Relaxed structures: Rb2K2OBr2

In Rb2K2OBr2, every K atom was replaced by Li or Cs. Each began in the structure of Rb2K2OBr2, and the atoms and the lattice relaxed within its symmetry.

Rb2K2OBr2 (I4/mmm), relaxed in PBEsol (VASP):
{"group": "I4/mmm", "cell": {"a": 5.157, "c": 17.136}, "sites": [["Br", "4e", 0, 0, 0.3609], ["K", "4c", 0, 0.5, 0], ["O", "2a", 0, 0, 0], ["Rb", "4e", 0, 0, 0.1554]]}

Rb2K2OBr2 (I4/mmm), relaxed in vdW-DF2 (VASP):
{"group": "I4/mmm", "cell": {"a": 5.257, "c": 17.607}, "sites": [["Br", "4e", 0, 0, 0.36], ["K", "4c", 0, 0.5, 0], ["O", "2a", 0, 0, 0], ["Rb", "4e", 0, 0, 0.1569]]}

Rb2K2OBr2 (I4/mmm), relaxed in revTPSS (VASP):
{"group": "I4/mmm", "cell": {"a": 5.249, "c": 17.485}, "sites": [["Br", "4e", 0, 0, 0.3609], ["K", "4c", 0, 0.5, 0], ["O", "2a", 0, 0, 0], ["Rb", "4e", 0, 0, 0.1544]]}

Rb2K2OBr2 (I4/mmm), relaxed in BLYP+D3 (SIESTA):
{"group": "I4/mmm", "cell": {"a": 5.297, "c": 17.985}, "sites": [["Br", "4e", 0, 0, 0.3581], ["K", "4c", 0, 0.5, 0], ["O", "2a", 0, 0, 0], ["Rb", "4e", 0, 0, 0.1538]]}

Rb2Li2OBr2 (I4/mmm), unstable to distortion according to a learned potential, relaxed in PBEsol (VASP):
{"group": "I4/mmm", "cell": {"a": 4.428, "c": 16.798}, "sites": [["Br", "4e", 0, 0, 0.3802], ["Li", "4c", 0, 0.5, 0], ["O", "2a", 0, 0, 0], ["Rb", "4e", 0, 0, 0.1589]]}

Rb2Li2OBr2 (I4/mmm), unstable to distortion according to a learned potential, relaxed in r2SCAN (VASP):
{"group": "I4/mmm", "cell": {"a": 4.466, "c": 16.894}, "sites": [["Br", "4e", 0, 0, 0.3795], ["Li", "4c", 0, 0.5, 0], ["O", "2a", 0, 0, 0], ["Rb", "4e", 0, 0, 0.1599]]}

Rb2Li2OBr2 (I4/mmm), unstable to distortion according to a learned potential, relaxed in vdW-DF2 (VASP):
{"group": "I4/mmm", "cell": {"a": 4.553, "c": 17.379}, "sites": [["Br", "4e", 0, 0, 0.3736], ["Li", "4c", 0, 0.5, 0], ["O", "2a", 0, 0, 0], ["Rb", "4e", 0, 0, 0.1612]]}

Rb2Li2OBr2 (I4/mmm), unstable to distortion according to a learned potential, relaxed in revTPSS (VASP):
{"group": "I4/mmm", "cell": {"a": 4.483, "c": 17.193}, "sites": [["Br", "4e", 0, 0, 0.3818], ["Li", "4c", 0, 0.5, 0], ["O", "2a", 0, 0, 0], ["Rb", "4e", 0, 0, 0.157]]}

Rb2Li2OBr2 (I4/mmm), unstable to distortion according to a learned potential, relaxed in BLYP+D3 (SIESTA):
{"group": "I4/mmm", "cell": {"a": 4.61, "c": 17.698}, "sites": [["Br", "4e", 0, 0, 0.3732], ["Li", "4c", 0, 0.5, 0], ["O", "2a", 0, 0, 0], ["Rb", "4e", 0, 0, 0.1554]]}

Rb2Cs2OBr2 (I4/mmm), unstable to distortion according to a learned potential, relaxed in PBEsol (VASP) (doubtful: two programs disagree under PBEsol):
{"group": "I4/mmm", "cell": {"a": 5.711, "c": 17.074}, "sites": [["Br", "4e", 0, 0, 0.3565], ["Cs", "4c", 0, 0.5, 0], ["O", "2a", 0, 0, 0], ["Rb", "4e", 0, 0, 0.1553]]}

Rb2Cs2OBr2 (I4/mmm), unstable to distortion according to a learned potential, relaxed in r2SCAN (VASP) (doubtful: two programs disagree under PBEsol):
{"group": "I4/mmm", "cell": {"a": 5.757, "c": 17.354}, "sites": [["Br", "4e", 0, 0, 0.3547], ["Cs", "4c", 0, 0.5, 0], ["O", "2a", 0, 0, 0], ["Rb", "4e", 0, 0, 0.1547]]}

Rb2Cs2OBr2 (I4/mmm), unstable to distortion according to a learned potential, relaxed in vdW-DF2 (VASP):
{"group": "I4/mmm", "cell": {"a": 5.865, "c": 17.646}, "sites": [["Br", "4e", 0, 0, 0.3545], ["Cs", "4c", 0, 0.5, 0], ["O", "2a", 0, 0, 0], ["Rb", "4e", 0, 0, 0.1565]]}

Rb2Cs2OBr2 (I4/mmm), unstable to distortion according to a learned potential, relaxed in revTPSS (VASP):
{"group": "I4/mmm", "cell": {"a": 5.813, "c": 17.418}, "sites": [["Br", "4e", 0, 0, 0.3556], ["Cs", "4c", 0, 0.5, 0], ["O", "2a", 0, 0, 0], ["Rb", "4e", 0, 0, 0.1545]]}

Rb2Cs2OBr2 (I4/mmm), unstable to distortion according to a learned potential, relaxed in BLYP+D3 (SIESTA):
{"group": "I4/mmm", "cell": {"a": 5.695, "c": 18.138}, "sites": [["Br", "4e", 0, 0, 0.3491], ["Cs", "4c", 0, 0.5, 0], ["O", "2a", 0, 0, 0], ["Rb", "4e", 0, 0, 0.1552]]}
